Relaxed structures from a DFT study of Ni on W's site in free-standing monolayer 2H-WS2

They can include metastable forms and reference structures, such as a clean host or a free molecule. Learned potentials proposed many of the starting structures, and made any amorphous part.

A slab (NiS72W35, charge +1, net moment 1 μB), relaxed in r2SCAN+rVV10:
108
Lattice="19.0199 0 0 -9.5099 16.4717 0 0 0 19" pbc="T T F"
S 6.328 1.83 7.937
S 9.51 1.83 7.935
S 12.691 1.83 7.938
S -0.001 1.929 7.943
S -1.59 4.63 7.932
S 1.589 4.63 7.932
S 4.751 4.571 7.935
S 7.923 4.569 7.936
S 11.097 4.569 7.937
S 14.268 4.571 7.936
S -3.174 7.336 7.936
S 3.174 7.336 7.935
S 6.339 7.313 7.935
S 9.51 7.309 7.936
S 12.68 7.312 7.935
S 0 7.351 7.932
S 7.922 10.048 7.935
S 11.097 10.048 7.935
S -4.755 10.064 7.935
S -1.586 10.078 7.935
S 1.586 10.078 7.935
S 4.754 10.064 7.935
S -6.329 12.794 7.927
S -3.169 12.812 7.936
S 0 12.818 7.935
S 3.168 12.812 7.937
S 6.328 12.794 7.927
S 9.509 12.784 7.937
S -4.755 15.547 7.933
S 4.753 15.547 7.934
S -1.587 15.56 7.937
S 1.587 15.56 7.938
S 3.133 1.817 7.951
S 15.885 1.817 7.952
S -7.963 15.549 7.984
S 7.959 15.548 7.983
W 6.333 0.002 9.499
W 9.51 0.004 9.5
W 12.686 0.002 9.501
Ni -0.001 0.188 9.507
W 4.738 2.741 9.5
W 7.921 2.74 9.499
W 11.098 2.74 9.5
W 14.281 2.74 9.501
W -1.564 2.817 9.501
W 1.563 2.818 9.501
W -3.18 5.509 9.501
W 0 5.532 9.501
W 3.179 5.509 9.5
W 6.336 5.484 9.499
W 9.51 5.482 9.5
W 12.683 5.484 9.5
W 4.759 8.238 9.5
W 7.923 8.222 9.5
W 11.096 8.222 9.5
W 14.26 8.238 9.5
W -1.587 8.252 9.5
W 1.586 8.252 9.5
W -3.172 10.984 9.5
W 0 10.991 9.5
W 3.172 10.984 9.5
W 6.338 10.97 9.5
W 9.509 10.958 9.5
W 12.681 10.97 9.5
W -4.757 13.721 9.499
W -1.585 13.73 9.5
W 1.585 13.73 9.5
W 4.756 13.721 9.5
W 7.912 13.669 9.5
W 11.107 13.669 9.499
W -6.341 16.43 9.5
W 6.34 16.43 9.5
S 3.135 1.817 11.049
S 15.885 1.817 11.05
S -7.963 15.551 11.015
S 7.963 15.551 11.015
S 6.328 1.83 11.062
S 9.509 1.83 11.064
S 12.691 1.83 11.063
S 0 1.933 11.063
S -1.591 4.631 11.07
S 1.59 4.631 11.069
S 4.751 4.571 11.064
S 7.923 4.569 11.063
S 11.096 4.569 11.063
S 14.268 4.571 11.065
S -3.175 7.337 11.065
S 3.174 7.337 11.065
S 6.339 7.312 11.064
S 9.51 7.309 11.064
S 12.68 7.313 11.065
S 0 7.352 11.068
S 7.922 10.048 11.065
S 11.097 10.048 11.065
S -4.755 10.064 11.065
S -1.586 10.078 11.065
S 1.585 10.078 11.065
S 4.754 10.064 11.065
S -6.329 12.795 11.073
S -3.169 12.812 11.063
S -0.001 12.818 11.065
S 3.168 12.812 11.064
S 6.329 12.794 11.073
S 9.51 12.784 11.063
S -4.754 15.547 11.066
S 4.754 15.547 11.067
S -1.587 15.56 11.062
S 1.586 15.56 11.062

A slab (NiS72W35, charge +1, net moment 3 μB), relaxed in r2SCAN+rVV10:
108
Lattice="19.0199 0 0 -9.5099 16.4717 0 0 0 19" pbc="T T F"
S 3.157 1.822 7.946
S 6.337 1.83 7.936
S 9.506 1.83 7.935
S 12.671 1.832 7.936
S 15.837 1.834 7.938
S -1.588 4.603 7.922
S 1.583 4.601 7.926
S 4.754 4.572 7.936
S 7.922 4.573 7.937
S 11.09 4.575 7.936
S 14.257 4.582 7.935
S -3.173 7.325 7.935
S 0 7.331 7.936
S 3.172 7.324 7.937
S 6.338 7.317 7.935
S 9.508 7.316 7.936
S 12.677 7.319 7.935
S -4.752 10.06 7.935
S -1.583 10.067 7.936
S 1.586 10.068 7.935
S 4.755 10.064 7.936
S 7.922 10.056 7.936
S 11.097 10.055 7.935
S -6.317 12.794 7.922
S -3.161 12.805 7.936
S 0.003 12.811 7.935
S 3.169 12.81 7.938
S 6.33 12.806 7.925
S 9.507 12.797 7.938
S -4.733 15.542 7.926
S 4.746 15.55 7.925
S -1.581 15.556 7.937
S 1.584 15.557 7.936
S -0.01 1.822 8.002
S -7.937 15.551 8.002
S 7.97 15.582 8.014
W 6.343 0.001 9.5
W 9.511 0.002 9.5
W 12.678 0 9.5
W 15.803 0.006 9.499
Ni 0.332 0.191 9.501
W 4.752 2.743 9.5
W 7.922 2.743 9.5
W 11.088 2.745 9.5
W 1.577 2.801 9.5
W 14.253 2.752 9.5
W 17.39 2.803 9.5
W -3.175 5.498 9.5
W -0.001 5.502 9.5
W 3.173 5.493 9.5
W 6.337 5.489 9.5
W 9.507 5.488 9.5
W 12.675 5.492 9.5
W -1.588 8.239 9.5
W 1.586 8.241 9.5
W 4.758 8.235 9.5
W 7.922 8.229 9.5
W 11.094 8.23 9.5
W 14.263 8.234 9.5
W -6.336 10.972 9.5
W -3.168 10.976 9.5
W 0.002 10.982 9.5
W 3.171 10.979 9.5
W 6.339 10.978 9.5
W 9.51 10.967 9.5
W -4.745 13.719 9.5
W -1.58 13.724 9.5
W 1.584 13.727 9.5
W 4.757 13.727 9.5
W 7.907 13.682 9.499
W 11.123 13.658 9.5
W -6.295 16.436 9.5
S -0.01 1.823 11
S -7.936 15.551 11
S 7.971 15.583 10.983
S 3.157 1.822 11.055
S 6.338 1.83 11.064
S 9.506 1.83 11.065
S 12.671 1.832 11.063
S 15.836 1.833 11.061
S -1.588 4.603 11.078
S 1.583 4.601 11.074
S 4.754 4.573 11.064
S 7.922 4.573 11.063
S 11.09 4.575 11.064
S 14.257 4.582 11.064
S -3.173 7.326 11.065
S 0 7.331 11.064
S 3.172 7.324 11.063
S 6.339 7.317 11.065
S 9.508 7.316 11.064
S 12.677 7.319 11.064
S -4.752 10.06 11.065
S -1.583 10.067 11.064
S 1.586 10.068 11.064
S 4.755 10.064 11.064
S 7.922 10.056 11.063
S 11.097 10.055 11.064
S -6.317 12.794 11.078
S -3.161 12.805 11.064
S 0.003 12.811 11.064
S 3.169 12.81 11.061
S 6.33 12.807 11.074
S 9.506 12.797 11.061
S -4.733 15.542 11.074
S 4.747 15.55 11.074
S -1.581 15.556 11.063
S 1.584 15.557 11.064

A slab (NiS72W35, charge +2), relaxed in HSE06:
108
Lattice="18.9535 0 0 -9.4768 16.4142 0 0 0 19" pbc="T T F"
S 7.672 15.372 7.791
S 6.235 12.687 7.931
S 4.629 15.471 7.932
S 6.319 1.831 8.05
S 9.472 1.829 8.018
S 12.63 1.832 7.99
S 15.839 1.834 7.983
S -1.552 4.576 8.036
S 4.746 4.556 8.05
S 7.901 4.561 8.026
S 11.06 4.565 8.011
S 14.225 4.564 8.007
S -3.155 7.294 8.027
S 0.002 7.292 8.04
S 3.158 7.287 8.034
S 6.32 7.288 8.018
S 9.483 7.295 8.011
S 12.641 7.298 8.011
S -4.737 10.035 8.026
S -1.586 10.027 8.028
S 1.562 10.016 8.02
S 4.717 10.003 8.003
S 7.902 10.021 7.99
S 11.065 10.037 8.007
S 3.108 12.737 7.984
S -6.29 12.782 8.036
S -3.16 12.77 8.04
S -0.022 12.759 8.02
S 9.507 12.8 7.983
S -1.587 15.506 8.035
S 1.545 15.498 8.003
S 3.158 1.823 8.102
S 1.593 4.564 8.059
S -4.728 15.511 8.059
S 0.019 1.751 8.192
S -7.952 15.556 8.193
W 7.806 13.66 9.425
W 6.257 16.344 9.426
W 12.615 0.001 9.544
W 14.227 2.723 9.546
W 6.308 10.924 9.543
W 9.471 10.959 9.545
W 4.704 13.658 9.511
W 6.335 0.009 9.612
W 9.476 0.006 9.581
W 4.758 2.747 9.627
W 7.911 2.743 9.593
W 11.063 2.736 9.567
W -1.567 2.789 9.612
W 0.011 5.48 9.614
W 3.175 5.482 9.612
W 6.331 5.479 9.593
W 9.486 5.476 9.575
W 12.643 5.473 9.569
W 15.796 5.465 9.585
W -1.582 8.208 9.592
W 1.581 8.208 9.594
W 4.743 8.203 9.581
W 7.902 8.212 9.566
W 11.061 8.213 9.569
W 14.212 8.205 9.58
W -3.159 10.94 9.592
W -0.007 10.939 9.586
W 3.146 10.933 9.566
W 12.631 10.947 9.584
W -7.845 13.662 9.612
W -4.725 13.684 9.614
W -1.578 13.679 9.594
W 1.565 13.672 9.566
W 1.6 2.797 9.665
W -6.254 16.401 9.665
Ni 0.408 0.236 9.8
S 7.949 15.531 10.886
S 9.498 1.83 11.142
S 12.65 1.818 11.113
S 15.813 1.752 11.068
S 14.214 4.536 11.126
S 7.919 4.572 11.148
S 11.067 4.56 11.129
S -3.168 7.293 11.144
S 6.334 7.31 11.142
S 9.483 7.304 11.129
S 12.632 7.293 11.134
S -4.745 10.024 11.144
S 1.58 10.037 11.144
S 4.739 10.037 11.125
S 7.899 10.046 11.112
S 11.036 10.041 11.125
S 0.006 12.764 11.144
S 3.158 12.766 11.112
S 6.301 12.775 11.064
S 9.424 12.817 11.068
S 1.585 15.5 11.125
S 4.737 15.483 11.065
S 3.196 1.845 11.209
S 6.351 1.835 11.172
S 0.024 1.89 11.206
S -1.586 4.589 11.174
S 1.602 4.619 11.2
S 4.765 4.583 11.172
S -0.001 7.313 11.161
S 3.172 7.315 11.158
S -1.581 10.03 11.152
S -6.296 12.746 11.174
S -3.144 12.756 11.161
S -7.829 15.49 11.205
S -4.675 15.491 11.2
S -1.555 15.503 11.158

A slab (NiS72W35, charge +2, net moment 2 μB), relaxed in HSE06:
108
Lattice="18.9535 0 0 -9.4768 16.4142 0 0 0 19" pbc="T T F"
S 6.317 1.827 7.939
S 9.477 1.827 7.938
S 12.637 1.827 7.939
S -1.584 4.598 7.933
S 1.583 4.598 7.934
S 4.741 4.557 7.939
S 7.898 4.56 7.94
S 11.055 4.56 7.94
S 14.213 4.557 7.939
S -3.163 7.302 7.94
S 0 7.31 7.938
S 3.163 7.301 7.94
S 6.321 7.293 7.938
S 9.477 7.294 7.94
S 12.632 7.293 7.938
S -4.735 10.024 7.94
S -1.578 10.032 7.938
S 1.578 10.032 7.938
S 4.735 10.025 7.939
S 7.901 10.029 7.939
S 11.053 10.029 7.939
S -6.287 12.743 7.934
S 6.287 12.744 7.933
S -3.146 12.759 7.938
S 0 12.765 7.938
S 3.146 12.759 7.937
S -4.703 15.487 7.934
S -1.572 15.503 7.94
S 1.572 15.503 7.939
S 4.704 15.487 7.933
S 3.137 1.811 7.955
S 15.817 1.811 7.955
S 0 1.864 7.967
S 9.477 12.791 7.954
S -7.861 15.481 7.967
S 7.863 15.482 7.966
Ni 0 0.001 9.506
W 6.328 0.004 9.5
W 9.477 0.005 9.499
W 12.626 0.004 9.499
W 4.733 2.732 9.5
W 7.898 2.736 9.499
W 11.056 2.736 9.499
W 14.221 2.732 9.5
W -1.566 2.798 9.501
W 1.566 2.797 9.501
W 0 5.492 9.5
W 3.168 5.479 9.5
W 6.318 5.472 9.499
W 9.477 5.471 9.499
W 12.635 5.472 9.499
W 15.786 5.479 9.5
W -1.581 8.213 9.5
W 1.581 8.213 9.5
W 4.743 8.205 9.499
W 7.897 8.206 9.499
W 11.056 8.206 9.5
W 14.211 8.204 9.5
W -3.155 10.939 9.5
W 0 10.943 9.5
W 3.155 10.939 9.5
W 6.316 10.932 9.5
W 9.477 10.949 9.5
W 12.637 10.932 9.5
W -7.837 13.659 9.5
W -4.72 13.668 9.5
W -1.573 13.677 9.5
W 1.574 13.677 9.5
W 4.721 13.669 9.499
W 7.838 13.659 9.5
W -6.271 16.371 9.501
W 6.272 16.372 9.499
S 3.137 1.811 11.046
S 15.816 1.811 11.045
S 0 1.867 11.036
S 9.477 12.791 11.046
S -7.861 15.481 11.035
S 7.863 15.483 11.034
S 6.317 1.828 11.06
S 9.477 1.827 11.061
S 12.636 1.827 11.06
S -1.584 4.598 11.067
S 1.584 4.598 11.067
S 4.741 4.557 11.06
S 7.898 4.56 11.059
S 11.055 4.56 11.059
S 14.212 4.557 11.06
S -3.163 7.302 11.06
S 0 7.311 11.062
S 3.163 7.302 11.06
S 6.321 7.293 11.061
S 9.477 7.294 11.059
S 12.632 7.293 11.061
S -4.735 10.024 11.06
S -1.578 10.032 11.062
S 1.579 10.032 11.061
S 4.735 10.024 11.06
S 7.901 10.029 11.06
S 11.052 10.029 11.06
S -6.287 12.743 11.067
S 6.287 12.744 11.066
S -3.145 12.759 11.062
S 0.001 12.765 11.061
S 3.146 12.759 11.062
S -4.702 15.486 11.067
S -1.571 15.503 11.06
S 1.572 15.503 11.06
S 4.703 15.487 11.066

A slab (NiS72W35, charge +2, net moment 2 μB), relaxed in HSE06:
108
Lattice="18.9535 0 0 -9.4768 16.4142 0 0 0 19" pbc="T T F"
S 9.476 1.825 7.942
S 12.64 1.829 7.937
S -1.57 4.603 7.948
S 7.901 4.556 7.948
S 11.061 4.556 7.946
S 14.22 4.556 7.947
S 3.163 7.303 7.949
S 6.32 7.286 7.944
S 9.481 7.283 7.944
S 12.639 7.288 7.946
S -4.741 10.029 7.949
S -1.585 10.036 7.949
S 1.573 10.032 7.943
S 4.731 10.017 7.936
S 7.896 10.006 7.936
S 11.065 10.012 7.944
S 6.284 12.725 7.902
S 9.485 12.731 7.93
S -6.312 12.764 7.944
S -0.01 12.767 7.942
S 3.141 12.754 7.933
S 7.84 15.442 7.923
S -1.586 15.505 7.949
S 1.568 15.503 7.939
S 4.696 15.477 7.902
S 0.009 1.848 8.042
S 3.146 1.825 7.981
S 6.316 1.827 7.953
S 15.832 1.816 7.953
S 1.59 4.602 7.951
S 4.743 4.559 7.954
S -3.161 7.301 7.952
S 0 7.313 7.953
S -3.164 12.768 7.952
S -4.738 15.499 7.95
S -7.98 15.54 8.064
W 6.316 0.005 9.513
W 9.475 0.004 9.503
W 12.635 0.001 9.49
W 4.744 2.741 9.52
W 7.902 2.734 9.509
W 11.06 2.73 9.502
W 14.227 2.727 9.501
W -1.572 2.818 9.525
W 1.593 2.824 9.539
W -3.162 5.476 9.513
W 0.008 5.499 9.521
W 3.173 5.488 9.516
W 6.323 5.47 9.51
W 9.481 5.465 9.506
W 12.642 5.466 9.507
W -1.582 8.218 9.512
W 1.582 8.218 9.51
W 4.744 8.206 9.505
W 7.899 8.194 9.502
W 11.059 8.194 9.506
W 14.21 8.207 9.509
W -3.164 10.943 9.51
W -0.004 10.947 9.506
W 3.156 10.937 9.498
W 6.311 10.926 9.491
W 9.476 10.918 9.498
W 12.633 10.937 9.509
W 7.868 13.598 9.459
W 11.059 13.623 9.515
W -4.742 13.681 9.515
W -1.582 13.68 9.508
W 1.572 13.677 9.497
W 4.73 13.668 9.482
W -6.285 16.389 9.531
W 6.258 16.361 9.465
Ni 0.316 0.269 9.598
S 7.975 15.534 10.871
S 15.822 1.789 11.042
S -7.922 15.517 11.034
S 3.164 1.83 11.082
S 6.327 1.827 11.075
S 9.483 1.822 11.067
S 12.643 1.818 11.058
S 0.02 1.906 11.073
S 14.215 4.548 11.068
S -1.579 4.609 11.092
S 1.597 4.624 11.098
S 4.751 4.567 11.077
S 7.905 4.557 11.068
S 11.061 4.552 11.064
S -3.164 7.304 11.071
S 0.001 7.323 11.076
S 3.168 7.314 11.072
S 6.323 7.293 11.068
S 9.479 7.286 11.066
S 12.636 7.287 11.069
S -4.742 10.029 11.07
S -1.582 10.04 11.07
S 1.58 10.041 11.066
S 4.738 10.03 11.061
S 7.891 10.016 11.058
S 11.055 10.015 11.065
S 9.456 12.742 11.051
S -6.314 12.756 11.083
S -3.158 12.766 11.07
S -0.001 12.77 11.065
S 3.155 12.763 11.052
S 6.304 12.754 11.052
S -4.719 15.493 11.089
S -1.575 15.505 11.067
S 1.581 15.502 11.055
S 4.725 15.478 11.053

A slab (NiS72W35, charge +1, net moment 1 μB), relaxed in HSE06:
108
Lattice="18.9535 0 0 -9.4768 16.4142 0 0 0 19" pbc="T T F"
S 7.713 15.384 7.794
S 6.259 12.697 7.925
S 4.651 15.472 7.926
S 6.312 1.829 8.037
S 9.473 1.825 8.006
S 12.636 1.826 7.977
S 15.85 1.838 7.972
S -1.551 4.59 8.023
S 1.595 4.581 8.044
S 4.743 4.554 8.037
S 7.9 4.555 8.014
S 11.063 4.558 7.998
S 14.229 4.559 7.994
S -3.154 7.3 8.01
S 0.004 7.303 8.024
S 3.16 7.294 8.019
S 6.319 7.283 8.005
S 9.484 7.286 7.996
S 12.644 7.291 7.997
S -4.737 10.035 8.009
S -1.587 10.033 8.013
S 1.564 10.023 8.005
S 4.72 10.006 7.986
S 7.896 10.009 7.975
S 11.071 10.022 7.992
S 3.118 12.742 7.971
S -6.306 12.782 8.018
S -3.167 12.774 8.025
S -0.021 12.763 8.006
S 9.507 12.753 7.959
S -4.745 15.511 8.043
S -1.592 15.506 8.021
S 1.551 15.497 7.991
S 3.148 1.824 8.092
S 0.027 1.799 8.172
S -8.001 15.572 8.194
W 7.857 13.64 9.428
W 6.298 16.336 9.413
W 14.232 2.717 9.532
W 3.151 10.937 9.55
W 6.307 10.921 9.528
W 9.472 10.934 9.531
W 4.712 13.659 9.499
W 3.147 16.412 9.531
W 6.325 0.005 9.596
W 9.476 0.001 9.566
W 4.753 2.745 9.614
W 7.909 2.737 9.579
W 11.068 2.731 9.553
W -1.568 2.801 9.598
W -3.156 5.475 9.569
W 0.013 5.496 9.599
W 3.177 5.491 9.597
W 6.329 5.474 9.579
W 9.487 5.469 9.561
W 12.646 5.466 9.555
W -1.582 8.215 9.576
W 1.582 8.216 9.578
W 4.743 8.207 9.565
W 7.903 8.202 9.551
W 11.062 8.201 9.554
W 14.213 8.207 9.564
W -6.319 10.943 9.567
W -3.163 10.943 9.575
W -0.007 10.944 9.569
W 11.061 13.636 9.586
W -4.737 13.685 9.595
W -1.582 13.68 9.578
W 1.569 13.672 9.551
W -6.275 16.393 9.647
W 1.597 2.82 9.654
Ni 0.413 0.303 9.78
S 7.992 15.542 10.865
S 6.314 12.773 11.05
S 4.757 15.485 11.047
S 9.499 1.825 11.126
S 12.657 1.812 11.099
S 15.825 1.755 11.054
S 14.22 4.533 11.108
S 7.918 4.566 11.132
S 11.07 4.554 11.114
S -3.168 7.3 11.128
S -0.001 7.326 11.146
S 3.173 7.324 11.142
S 6.332 7.306 11.125
S 9.484 7.296 11.114
S 12.636 7.287 11.117
S -4.746 10.026 11.127
S -1.583 10.037 11.134
S 1.582 10.044 11.127
S 4.741 10.039 11.11
S 7.894 10.032 11.097
S 11.043 10.028 11.109
S -3.153 12.76 11.141
S 0.005 12.768 11.127
S 3.163 12.768 11.097
S 9.425 12.77 11.068
S -1.562 15.502 11.14
S 1.59 15.498 11.109
S 3.186 1.84 11.192
S 6.346 1.831 11.156
S 0.025 1.942 11.206
S -1.586 4.604 11.156
S 1.604 4.64 11.188
S 4.763 4.581 11.157
S -6.317 12.751 11.151
S -7.868 15.497 11.175
S -4.694 15.489 11.181

A slab (NiS72W35, charge +1, net moment 3 μB), relaxed in HSE06:
108
Lattice="18.9535 0 0 -9.4768 16.4142 0 0 0 19" pbc="T T F"
S 6.309 1.823 7.941
S 9.477 1.824 7.94
S 12.645 1.823 7.941
S -1.585 4.617 7.934
S 1.585 4.617 7.934
S 4.736 4.554 7.941
S 7.896 4.554 7.941
S 11.058 4.554 7.941
S 14.217 4.554 7.941
S -3.164 7.31 7.939
S 0 7.325 7.937
S 3.164 7.31 7.939
S 6.318 7.288 7.94
S 9.477 7.285 7.94
S 12.635 7.288 7.94
S -4.737 10.028 7.939
S -1.58 10.041 7.939
S 1.58 10.041 7.939
S 4.737 10.028 7.939
S 7.895 10.016 7.94
S 11.058 10.016 7.94
S -6.304 12.748 7.935
S 6.305 12.748 7.935
S 9.477 12.746 7.942
S -3.153 12.764 7.939
S 0 12.771 7.939
S 3.154 12.764 7.939
S -4.724 15.488 7.937
S -1.578 15.504 7.942
S 1.578 15.504 7.942
S 4.725 15.488 7.937
S 3.121 1.81 7.959
S 15.831 1.811 7.958
S 0 1.923 7.952
S -7.904 15.488 7.975
S 7.907 15.49 7.976
W 6.317 0.002 9.5
W 9.477 0.002 9.5
W 12.636 0.002 9.5
Ni 0.002 0.104 9.504
W 4.724 2.728 9.5
W 7.894 2.731 9.5
W 11.06 2.731 9.5
W 14.229 2.729 9.5
W -1.561 2.816 9.5
W 1.56 2.816 9.5
W -3.168 5.49 9.5
W 0 5.512 9.5
W 3.168 5.49 9.5
W 6.315 5.466 9.5
W 9.477 5.464 9.5
W 12.638 5.466 9.5
W -1.582 8.222 9.5
W 1.582 8.222 9.5
W 4.743 8.209 9.5
W 7.897 8.196 9.5
W 11.057 8.196 9.5
W 14.211 8.209 9.5
W -3.159 10.943 9.5
W 0 10.95 9.5
W 3.16 10.943 9.5
W 6.315 10.93 9.5
W 9.477 10.924 9.5
W 12.639 10.93 9.5
W 7.885 13.633 9.5
W 11.069 13.632 9.5
W -4.731 13.67 9.5
W -1.578 13.679 9.5
W 1.578 13.679 9.5
W 4.732 13.67 9.5
W -6.307 16.361 9.5
W 6.307 16.362 9.5
S 3.122 1.81 11.042
S 15.831 1.811 11.042
S -7.905 15.489 11.025
S 7.907 15.49 11.024
S 6.309 1.823 11.059
S 9.477 1.824 11.059
S 12.645 1.823 11.059
S 0 1.925 11.051
S -1.585 4.618 11.066
S 1.585 4.618 11.066
S 4.736 4.554 11.059
S 7.896 4.554 11.058
S 11.058 4.554 11.058
S 14.217 4.554 11.059
S -3.164 7.31 11.06
S 0 7.325 11.063
S 3.164 7.31 11.06
S 6.318 7.288 11.06
S 9.477 7.285 11.059
S 12.635 7.288 11.06
S -4.737 10.028 11.061
S -1.58 10.041 11.06
S 1.58 10.041 11.06
S 4.737 10.028 11.061
S 7.895 10.016 11.06
S 11.058 10.016 11.06
S -6.305 12.748 11.065
S 6.305 12.748 11.065
S 9.477 12.746 11.057
S -3.153 12.764 11.06
S 0 12.771 11.06
S 3.154 12.764 11.06
S -4.724 15.488 11.063
S -1.578 15.504 11.058
S 1.578 15.504 11.058
S 4.725 15.488 11.062

A slab (NiS72W35, charge +1, net moment 3 μB), relaxed in HSE06:
108
Lattice="18.9535 0 0 -9.4768 16.4142 0 0 0 19" pbc="T T F"
S 6.317 1.824 7.941
S 9.473 1.824 7.94
S 12.625 1.826 7.941
S 15.78 1.829 7.945
S -1.583 4.589 7.929
S 1.58 4.592 7.93
S 4.738 4.558 7.941
S 7.895 4.558 7.942
S 11.051 4.56 7.941
S 14.207 4.567 7.94
S -3.162 7.301 7.94
S 0 7.307 7.941
S 3.161 7.301 7.941
S 6.316 7.291 7.94
S 9.475 7.291 7.941
S 12.633 7.294 7.94
S -4.734 10.025 7.94
S -1.577 10.032 7.94
S 1.58 10.034 7.94
S 4.737 10.028 7.94
S 7.894 10.021 7.941
S 11.059 10.02 7.94
S -6.293 12.748 7.929
S -3.148 12.76 7.941
S 0.003 12.766 7.94
S 3.156 12.765 7.943
S 6.303 12.758 7.927
S 9.474 12.752 7.945
S -4.71 15.487 7.93
S -1.573 15.501 7.941
S 1.577 15.503 7.94
S 4.723 15.494 7.928
S -0.006 1.822 8.004
S 3.147 1.817 7.953
S -7.902 15.497 8.004
S 7.935 15.524 8.03
W 6.325 0 9.5
W 9.478 0.002 9.5
W 12.631 -0.001 9.5
W 15.736 0.005 9.5
Ni 0.391 0.226 9.502
W 4.738 2.735 9.5
W 7.895 2.734 9.5
W 11.048 2.736 9.5
W 14.202 2.744 9.5
W 1.57 2.8 9.501
W 17.333 2.794 9.501
W -3.165 5.481 9.5
W 0.001 5.486 9.501
W 3.163 5.477 9.5
W 6.315 5.47 9.5
W 9.474 5.47 9.5
W 12.63 5.473 9.5
W -1.582 8.212 9.5
W 1.581 8.213 9.5
W 4.741 8.207 9.5
W 7.894 8.2 9.5
W 11.055 8.201 9.5
W 14.213 8.206 9.5
W -6.312 10.933 9.5
W -3.156 10.938 9.5
W 0.002 10.944 9.5
W 3.159 10.94 9.5
W 6.315 10.939 9.5
W 9.477 10.928 9.5
W 7.872 13.625 9.499
W 11.086 13.613 9.501
W -4.725 13.672 9.501
W -1.573 13.676 9.5
W 1.578 13.679 9.5
W 4.738 13.678 9.5
W -6.266 16.373 9.501
S -0.006 1.824 10.999
S 3.147 1.817 11.048
S -7.9 15.497 10.999
S 7.938 15.526 10.966
S 6.317 1.824 11.06
S 9.473 1.824 11.061
S 12.625 1.826 11.059
S 15.78 1.828 11.056
S -1.583 4.59 11.073
S 1.581 4.592 11.071
S 4.739 4.558 11.06
S 7.895 4.558 11.059
S 11.051 4.56 11.06
S 14.207 4.567 11.06
S -3.162 7.301 11.061
S 0 7.308 11.06
S 3.161 7.301 11.059
S 6.316 7.291 11.061
S 9.474 7.291 11.06
S 12.633 7.294 11.06
S -4.734 10.025 11.061
S -1.577 10.032 11.06
S 1.581 10.034 11.061
S 4.738 10.029 11.06
S 7.894 10.021 11.059
S 11.059 10.02 11.06
S -6.293 12.748 11.073
S -3.148 12.76 11.06
S 0.003 12.766 11.061
S 3.156 12.765 11.057
S 6.303 12.758 11.072
S 9.473 12.752 11.055
S -4.71 15.487 11.071
S -1.573 15.501 11.059
S 1.577 15.502 11.06
S 4.724 15.494 11.072

A slab (NiS72W35, charge +1, net moment 1 μB), relaxed in HSE06:
108
Lattice="18.9535 0 0 -9.4768 16.4142 0 0 0 19" pbc="T T F"
S 6.307 1.821 7.94
S 9.477 1.822 7.939
S 12.647 1.822 7.94
S 0 1.939 7.943
S -1.586 4.622 7.932
S 1.586 4.622 7.932
S 4.736 4.552 7.939
S 7.896 4.551 7.94
S 11.058 4.551 7.94
S 14.218 4.552 7.939
S -3.164 7.311 7.938
S 0 7.328 7.935
S 3.164 7.311 7.938
S 6.318 7.285 7.939
S 9.477 7.281 7.94
S 12.636 7.285 7.939
S -4.737 10.026 7.938
S -1.58 10.041 7.938
S 1.58 10.042 7.938
S 4.737 10.026 7.938
S 7.895 10.011 7.94
S 11.059 10.012 7.939
S -6.303 12.744 7.932
S 6.303 12.744 7.932
S 9.477 12.739 7.945
S -3.155 12.764 7.939
S 0 12.771 7.938
S 3.155 12.764 7.94
S -4.728 15.487 7.936
S -1.579 15.503 7.941
S 1.58 15.503 7.941
S 4.728 15.487 7.936
S 3.119 1.807 7.958
S 15.835 1.807 7.958
S -7.915 15.487 7.98
S 7.916 15.486 7.98
W 6.315 0 9.499
W 9.477 0.001 9.499
W 12.639 0 9.499
Ni 0.002 0.144 9.506
W 4.723 2.728 9.499
W 7.893 2.728 9.499
W 11.06 2.728 9.499
W 14.231 2.728 9.499
W -1.557 2.82 9.498
W 1.557 2.821 9.498
W -3.169 5.491 9.498
W 0 5.516 9.498
W 3.169 5.491 9.498
W 6.315 5.463 9.499
W 9.477 5.461 9.499
W 12.639 5.463 9.499
W -1.582 8.223 9.498
W 1.582 8.223 9.498
W 4.743 8.207 9.499
W 7.896 8.192 9.499
W 11.057 8.192 9.499
W 14.211 8.208 9.499
W -3.16 10.943 9.499
W 3.16 10.943 9.499
W 6.315 10.928 9.5
W 9.477 10.917 9.5
W 12.639 10.928 9.5
W 0 10.95 9.499
W 7.88 13.62 9.501
W 11.074 13.62 9.5
W -4.734 13.669 9.5
W -1.578 13.679 9.499
W 1.578 13.679 9.499
W 4.735 13.669 9.5
W -6.309 16.358 9.499
W 6.31 16.359 9.499
S 3.119 1.808 11.039
S 15.835 1.808 11.039
S -7.915 15.486 11.02
S 7.916 15.487 11.019
S 6.307 1.822 11.058
S 9.477 1.822 11.059
S 12.647 1.822 11.058
S 0.001 1.94 11.055
S -1.586 4.622 11.064
S 1.586 4.622 11.064
S 4.735 4.552 11.058
S 7.896 4.551 11.057
S 11.058 4.551 11.057
S 14.218 4.552 11.058
S -3.164 7.311 11.059
S 0 7.327 11.062
S 3.164 7.311 11.059
S 6.318 7.285 11.059
S 9.477 7.281 11.059
S 12.636 7.285 11.059
S -4.737 10.026 11.06
S -1.58 10.041 11.06
S 1.58 10.041 11.06
S 4.737 10.026 11.06
S 7.894 10.011 11.06
S 11.059 10.011 11.06
S -6.303 12.744 11.068
S 6.303 12.744 11.068
S 9.477 12.739 11.056
S -3.154 12.763 11.059
S 0 12.771 11.06
S 3.155 12.763 11.059
S -4.728 15.487 11.063
S -1.579 15.503 11.057
S 1.58 15.503 11.057
S 4.728 15.488 11.063
